Relaxed structures: P-3m1 MgCl2(0001) on Pmn21 Cu2CdSiS4(010)

4 cells of MgCl2(0001) on 1 of Cu2CdSiS4(010), with [1-100] along [001]; the film is strained by +4.8% and −0.6% in the plane and −1.2% along its normal. The learned potential PET-MAD placed the film on the substrate, for up to three pairs of terminations. DFT then relaxed up to 6 Å on each side of the interface, with the rest of the substrate held and the rest of the film rigid, and the same atoms of each slab alone.

The interface (8 Cd, 32 Cl, 16 Cu, 16 Mg, 32 S and 8 Si atoms), relaxed in r2SCAN+rVV10:
112
Lattice="6.2235 0 0 0 7.5793 0 0 0 60.48" pbc="T T F"
S 0.816 1.709 6.944
S 0.82 5.879 6.943
Cu 2.896 1.845 7.684
Cu 2.897 5.731 7.689
S 4.141 7.578 7.693
Si 0.065 0.003 7.964
Cd 0.116 3.796 8.197
S 3.764 3.788 8.353
S 0.582 0.005 10.071
Cd 3.135 0.001 10.102
Si 3.155 3.791 10.409
S 1.025 3.792 10.579
Cu 0.011 1.859 11.26
Cu 0.01 5.728 11.258
S 3.961 2.068 11.39
S 3.96 5.515 11.388
S 0.84 1.698 13.411
S 0.84 5.881 13.411
Cu 3.109 1.911 13.52
Cu 3.109 5.668 13.52
S 4.133 0 14.251
Si 0.042 0 14.436
Cd 0.018 3.79 14.624
S 3.707 3.79 14.695
S 0.595 0 16.505
Cd 3.13 0 16.575
Si 3.154 3.79 16.764
S 1.022 3.79 16.949
Cu 6.221 1.879 17.68
Cu 6.221 5.7 17.68
S 3.952 2.091 17.789
S 3.952 5.488 17.789
S 0.84 1.698 19.826
S 0.84 5.881 19.826
Cu 3.109 1.911 19.935
Cu 3.109 5.668 19.935
S 4.133 0 20.666
Si 0.042 0 20.851
Cd 0.018 3.79 21.039
S 3.707 3.79 21.11
S 0.595 0 22.92
Cd 3.13 0 22.99
Si 3.154 3.79 23.179
S 1.022 3.79 23.364
Cu 6.221 1.879 24.095
Cu 6.221 5.7 24.095
S 3.952 2.091 24.204
S 3.952 5.488 24.204
S 0.833 1.713 26.242
S 0.833 5.85 26.242
Cu 3.103 1.908 26.346
Cu 3.104 5.656 26.347
S 4.129 7.573 27.048
Si 0.035 7.571 27.226
Cd 0.003 3.782 27.52
S 3.679 3.782 27.514
S 0.635 7.566 29.298
Cd 3.187 7.563 29.4
Si 3.181 3.776 29.61
S 1.03 3.776 29.914
Cu 6.037 1.938 29.991
Cu 6.036 5.613 29.988
S 3.921 2.064 30.622
S 3.921 5.487 30.626
Cl 6.191 1.845 33.523
Cl 6.191 5.639 33.525
Cl 3.058 7.534 33.527
Cl 3.046 3.745 33.576
Mg 4.092 1.848 34.863
Mg 0.985 3.742 34.903
Mg 4.092 5.638 34.863
Mg 0.988 7.532 34.884
Cl 2.015 1.835 36.233
Cl 5.129 3.741 36.219
Cl 2.016 5.648 36.233
Cl 5.122 7.531 36.209
Cl 4.173 1.822 39.304
Cl 1.061 3.717 39.304
Cl 4.173 5.612 39.304
Cl 1.061 7.507 39.304
Mg 2.094 1.823 40.643
Mg 5.205 3.718 40.643
Mg 2.094 5.612 40.643
Mg 5.205 7.507 40.643
Cl 0.014 1.822 41.982
Cl 3.126 3.717 41.982
Cl 0.014 5.612 41.982
Cl 3.126 7.506 41.982
Cl 4.173 1.822 45.079
Cl 1.061 3.717 45.079
Cl 4.173 5.612 45.079
Cl 1.061 7.507 45.079
Mg 2.094 1.823 46.418
Mg 5.205 3.718 46.418
Mg 2.094 5.612 46.418
Mg 5.205 7.507 46.418
Cl 0.014 1.822 47.757
Cl 3.126 3.717 47.757
Cl 0.014 5.612 47.757
Cl 3.126 7.506 47.757
Cl 4.106 1.82 50.838
Cl 0.995 3.715 50.838
Cl 4.106 5.61 50.838
Cl 0.995 7.505 50.838
Mg 2.026 1.821 52.175
Mg 5.138 3.715 52.175
Mg 2.026 5.61 52.175
Mg 5.138 7.505 52.175
Cl 6.173 1.822 53.526
Cl 3.061 3.716 53.526
Cl 6.173 5.611 53.526
Cl 3.061 7.506 53.526

The strained slab of P-3m1 MgCl2(0001) alone (32 Cl and 16 Mg atoms), relaxed in r2SCAN+rVV10:
48
Lattice="6.2235 0 0 0 7.5793 0 0 0 33.6" pbc="T T F"
Cl 6.124 1.798 6.793
Cl 3.014 3.691 6.793
Cl 6.124 5.586 6.792
Cl 3.011 7.482 6.797
Mg 4.046 1.799 8.145
Mg 0.934 3.694 8.142
Mg 4.046 5.588 8.145
Mg 0.936 7.484 8.138
Cl 1.965 1.798 9.48
Cl 5.076 3.692 9.482
Cl 1.966 5.588 9.481
Cl 5.079 7.482 9.479
Cl 4.15 1.797 12.586
Cl 1.038 3.692 12.586
Cl 4.15 5.587 12.586
Cl 1.038 7.481 12.586
Mg 2.071 1.797 13.925
Mg 5.183 3.692 13.925
Mg 2.071 5.587 13.925
Mg 5.183 7.482 13.925
Cl 6.214 1.797 15.264
Cl 3.103 3.691 15.264
Cl 6.214 5.586 15.264
Cl 3.103 7.481 15.264
Cl 4.15 1.797 18.361
Cl 1.038 3.692 18.361
Cl 4.15 5.587 18.361
Cl 1.038 7.481 18.361
Mg 2.071 1.797 19.7
Mg 5.183 3.692 19.7
Mg 2.071 5.587 19.7
Mg 5.183 7.482 19.7
Cl 6.214 1.797 21.039
Cl 3.103 3.691 21.039
Cl 6.214 5.586 21.039
Cl 3.103 7.481 21.039
Cl 4.084 1.795 24.12
Cl 0.972 3.69 24.12
Cl 4.084 5.585 24.12
Cl 0.972 7.479 24.12
Mg 2.003 1.795 25.457
Mg 5.115 3.69 25.457
Mg 2.003 5.585 25.457
Mg 5.115 7.48 25.457
Cl 6.15 1.796 26.808
Cl 3.038 3.691 26.808
Cl 6.15 5.586 26.808
Cl 3.038 7.481 26.808
